Relaxed structures: P3121 Te(10-10) on C2/m In2Ge2O7(110)

4 cells of Te(10-10) on 4 of In2Ge2O7(110), with [2-423] along [1-14]; the film is strained by +3.1% and −1.1% in the plane and −0.6% along its normal. The learned potential PET-MAD placed the film on the substrate, for up to three pairs of terminations. DFT then relaxed up to 6 Å on each side of the interface, with the rest of the substrate held and the rest of the film rigid, and the same atoms of each slab alone.

The interface (Ge32In32O112Te72), relaxed in r2SCAN+rVV10:
248
Lattice="9.163 5.485 0 -1.428 10.9699 0 0 0 57.6" pbc="T T F"
O -0.174 2.613 6.931
O -0.888 8.098 6.931
O 4.051 8.098 6.931
O 3.337 13.583 6.931
O 2.256 5.627 7.19
O 7.194 5.627 7.19
O 1.542 11.112 7.19
O 6.48 11.112 7.19
In 1.258 3.894 7.712
In 6.196 3.894 7.712
In 0.544 9.379 7.712
In 5.482 9.379 7.712
Ge 3.08 7 7.911
Ge 8.019 7 7.911
Ge 2.366 12.485 7.911
Ge 7.305 12.485 7.911
O 2.626 2.593 8.736
O 1.912 8.078 8.736
O 6.85 8.078 8.736
O 6.136 13.563 8.736
O -0.031 0.961 9.147
O -0.745 6.446 9.147
O 4.193 6.446 9.147
O 3.479 11.931 9.147
O 0.613 4.074 9.684
O 5.552 4.074 9.684
O -0.101 9.559 9.684
O 4.838 9.559 9.684
Ge -0.31 5.358 10.435
Ge 4.629 5.358 10.435
Ge -1.024 10.843 10.435
Ge 3.915 10.843 10.435
In 2.067 2.867 10.807
In 1.353 8.352 10.807
In 6.291 8.352 10.807
In 5.577 13.837 10.807
O 3.224 4.682 11.234
O 2.51 10.167 11.234
O 7.448 10.167 11.234
O 6.734 15.652 11.234
O 1.342 0.969 11.434
O 0.628 6.454 11.434
O 5.566 6.454 11.434
O 4.852 11.939 11.434
O 0.866 3.906 12.303
O 5.805 3.906 12.303
O 2.789 7.556 12.318
O 7.728 7.556 12.318
O 0.152 9.391 12.303
O 5.091 9.391 12.303
O 2.075 13.041 12.318
O 7.014 13.041 12.318
In 2.082 5.627 12.845
In 7.021 5.627 12.845
In 1.368 11.112 12.845
In 6.307 11.112 12.845
Ge 4.475 3.225 13.22
Ge 3.761 8.71 13.22
Ge 8.699 8.71 13.22
Ge 7.985 14.195 13.22
O 3.503 4.422 14.063
O 2.789 9.907 14.063
O 7.728 9.907 14.063
O 7.014 15.392 14.063
O 0.327 2.309 14.454
O -0.387 7.794 14.454
O 4.552 7.794 14.454
O 3.838 13.279 14.454
O 1.376 5.682 14.844
O 6.314 5.682 14.844
O 0.662 11.167 14.844
O 5.6 11.167 14.844
Ge 1.118 1.394 15.687
Ge 0.404 6.879 15.687
Ge 5.343 6.879 15.687
Ge 4.629 12.364 15.687
In 2.796 4.477 16.063
In 2.082 9.962 16.063
In 7.021 9.962 16.063
In 6.307 15.447 16.063
O 2.09 2.547 16.589
O 4.013 6.198 16.605
O 8.951 6.198 16.605
O 1.376 8.032 16.589
O 6.314 8.032 16.589
O 3.299 11.683 16.605
O 8.237 11.683 16.605
O 5.6 13.517 16.589
O 4.217 3.659 17.569
O 1.58 5.494 17.553
O 6.519 5.494 17.553
O 3.503 9.144 17.569
O 8.442 9.144 17.569
O 0.866 10.979 17.553
O 5.805 10.979 17.553
O 7.728 14.629 17.569
In 2.796 7.215 18.095
In 7.735 7.215 18.095
In 2.082 12.7 18.095
In 7.021 12.7 18.095
Ge 0.25 4.813 18.471
Ge 5.189 4.813 18.471
Ge -0.464 10.298 18.471
Ge 4.475 10.298 18.471
O -0.007 0.525 19.314
O -0.721 6.01 19.314
O 4.217 6.01 19.314
O 3.503 11.495 19.314
O 1.041 3.897 19.704
O 5.98 3.897 19.704
O 0.327 9.382 19.704
O 5.266 9.382 19.704
O 2.804 1.784 20.094
O 2.09 7.269 20.094
O 7.028 7.269 20.094
O 6.314 12.754 20.094
Ge 1.832 2.982 20.937
Ge 1.118 8.467 20.937
Ge 6.057 8.467 20.937
Ge 5.343 13.952 20.937
In 3.511 6.065 21.313
In 8.449 6.065 21.313
In 2.796 11.55 21.313
In 7.735 11.55 21.313
O 2.804 4.135 21.839
O 2.09 9.62 21.839
O 7.028 9.62 21.839
O 6.314 15.105 21.839
O 0.502 2.301 21.855
O -0.212 7.786 21.855
O 4.726 7.786 21.855
O 4.013 13.271 21.855
O -0.688 10.735 22.648
O 0.032 5.24 22.724
O 4.964 5.258 22.728
O 4.247 10.729 22.746
O 2.358 7.02 22.926
O 7.306 7.035 22.92
O 1.656 12.514 22.905
O 6.596 12.491 22.923
In 4.277 3.337 23.345
In 8.485 8.828 23.348
In 7.79 14.315 23.322
In 3.511 8.836 23.354
Ge 0.967 6.327 23.739
Ge 5.878 6.393 23.708
Ge 0.238 11.824 23.668
Ge 5.201 11.818 23.744
O 0.771 2.111 24.497
O 0.012 7.564 24.527
O 4.962 7.667 24.492
O 4.272 13.079 24.522
O 0.68 10.569 24.793
O 1.445 5.195 24.978
O 6.31 5.34 25.025
O 5.644 10.716 25.027
O 7.155 14.57 25.329
O 3.79 3.652 25.394
O 2.92 9.087 25.428
O 7.978 9.149 25.421
Ge 1.712 10.191 26.148
Ge 2.618 4.718 26.182
Ge 7.47 4.718 26.155
Ge 6.771 10.174 26.25
In 0.162 2.376 26.48
In -0.718 7.825 26.474
In 4.329 7.879 26.481
In 3.626 13.27 26.518
O 8.431 6.025 26.846
O 3.374 6.099 26.938
O 2.442 11.587 26.865
O 7.537 11.548 27.04
O 1.731 3.568 27.186
O 5.845 9.05 27.235
O 0.658 9.208 27.175
O 5.112 14.612 27.18
Te 2.072 7.925 29.089
Te 0.173 4.225 29.29
Te 7.487 5.856 29.485
Te 4.328 12.723 29.507
Te 7.238 14.342 30.161
Te 1.257 1.78 30.256
Te 5.087 10.118 30.265
Te 3.308 5.863 30.48
Te 0.693 9.447 31.065
Te 7.625 10.724 31.288
Te 3.776 2.522 31.369
Te 5.806 6.744 31.53
Te 1.293 6.527 33.148
Te 8.546 7.91 33.186
Te 3.264 10.665 33.185
Te 5.191 14.757 33.21
Te 2.328 4.074 34.169
Te 4.262 8.188 34.169
Te -1.033 10.93 34.169
Te 6.196 12.301 34.169
Te 4.864 4.775 35.222
Te -0.432 7.517 35.222
Te 6.798 8.889 35.222
Te 1.502 11.631 35.222
Te 0.357 4.506 37.028
Te 7.586 5.877 37.028
Te 2.29 8.62 37.028
Te 4.224 12.733 37.028
Te 1.361 2.017 38.014
Te 3.295 6.131 38.014
Te 5.229 10.245 38.014
Te 7.163 14.358 38.014
Te 3.897 2.718 39.067
Te 5.831 6.832 39.067
Te 0.535 9.574 39.067
Te 7.765 10.945 39.067
Te 1.323 6.563 40.873
Te 8.553 7.934 40.873
Te 3.257 10.676 40.873
Te 5.191 14.79 40.873
Te 2.328 4.074 41.859
Te 4.262 8.188 41.859
Te -1.033 10.93 41.859
Te 6.196 12.301 41.859
Te 4.864 4.775 42.912
Te -0.432 7.517 42.912
Te 6.798 8.889 42.912
Te 1.502 11.631 42.912
Te 0.357 4.506 44.718
Te 7.586 5.877 44.718
Te 2.29 8.62 44.718
Te 4.224 12.733 44.718
Te 1.361 2.017 45.704
Te 3.295 6.131 45.704
Te 5.229 10.245 45.704
Te 7.163 14.358 45.704
Te 3.91 2.761 46.721
Te 5.844 6.874 46.721
Te 0.549 9.617 46.721
Te 7.778 10.988 46.721
Te 1.417 6.715 48.587
Te 8.647 8.086 48.587
Te 3.351 10.828 48.587
Te 5.285 14.942 48.587
Te 2.418 4.286 49.701
Te 4.352 8.399 49.701
Te -0.943 11.142 49.701
Te 6.286 12.513 49.701
Te 4.971 4.908 50.595
Te -0.325 7.65 50.595
Te 6.904 9.021 50.595
Te 1.609 11.764 50.595

The strained slab of P3121 Te(10-10) alone (Te72), relaxed in r2SCAN+rVV10:
72
Lattice="9.163 5.485 0 -1.428 10.9699 0 0 0 34.56" pbc="T T F"
Te 0.25 4.368 6.669
Te 7.479 5.739 6.669
Te 2.184 8.482 6.669
Te 4.117 12.596 6.669
Te 1.319 1.975 7.611
Te 3.253 6.089 7.611
Te 5.186 10.203 7.611
Te 7.12 14.316 7.611
Te 3.877 2.679 8.664
Te 5.811 6.793 8.664
Te 0.516 9.535 8.664
Te 7.745 10.906 8.664
Te 1.372 6.63 10.514
Te 8.601 8.001 10.514
Te 3.305 10.743 10.514
Te 5.239 14.857 10.514
Te 2.403 4.175 11.502
Te 4.337 8.289 11.502
Te -0.958 11.032 11.502
Te 6.271 12.403 11.502
Te 4.939 4.876 12.555
Te -0.356 7.619 12.555
Te 6.873 8.99 12.555
Te 1.577 11.732 12.555
Te 0.432 4.607 14.361
Te 7.661 5.979 14.361
Te 2.365 8.721 14.361
Te 4.299 12.835 14.361
Te 1.436 2.119 15.347
Te 3.37 6.232 15.347
Te 5.304 10.346 15.347
Te 7.238 14.46 15.347
Te 3.972 2.819 16.399
Te 5.906 6.933 16.399
Te 0.61 9.675 16.399
Te 7.84 11.047 16.399
Te 1.398 6.664 18.206
Te 8.628 8.035 18.206
Te 3.332 10.778 18.206
Te 5.266 14.892 18.206
Te 2.403 4.175 19.192
Te 4.337 8.289 19.192
Te -0.958 11.032 19.192
Te 6.271 12.403 19.192
Te 4.939 4.876 20.244
Te -0.356 7.619 20.244
Te 6.873 8.99 20.244
Te 1.577 11.732 20.244
Te 0.432 4.607 22.051
Te 7.661 5.979 22.051
Te 2.365 8.721 22.051
Te 4.299 12.835 22.051
Te 1.436 2.119 23.037
Te 3.37 6.232 23.037
Te 5.304 10.346 23.037
Te 7.238 14.46 23.037
Te 3.985 2.862 24.053
Te 5.919 6.976 24.053
Te 0.624 9.718 24.053
Te 7.853 11.089 24.053
Te 6.788 4.074 25.92
Te 1.492 6.816 25.92
Te 8.722 8.187 25.92
Te 3.426 10.93 25.92
Te 2.494 4.387 27.033
Te 4.427 8.501 27.033
Te -0.868 11.243 27.033
Te 6.361 12.614 27.033
Te 5.045 5.009 27.927
Te -0.25 7.752 27.927
Te 6.979 9.123 27.927
Te 1.684 11.865 27.927
